Relaxed surfaces of HfGeTe (P4/nmm)

Miller indices refer to the conventional cell with roughly a = 3.8 Å, c = 8.3 Å. A slab's termination, or an adsorbate's site, needn't be the most stable one. Unless it was free, the lattice is the bulk crystal's, which may come from another functional.

A (001) slab (4 Ge, 4 Hf and 4 Te atoms), relaxed in PBEsol:
12
Lattice="3.844 0 0 0 3.844 0 0 0 29.8033" pbc="T T F"
Te 2.883 2.883 7.369
Hf 0.961 0.961 8.629
Ge 2.883 0.961 10.697
Ge 0.961 2.883 10.697
Hf 2.883 2.883 12.789
Te 0.961 0.961 13.903
Te 2.883 2.883 15.901
Hf 0.961 0.961 17.014
Ge 2.883 0.961 19.106
Ge 0.961 2.883 19.106
Hf 2.883 2.883 21.175
Te 0.961 0.961 22.435
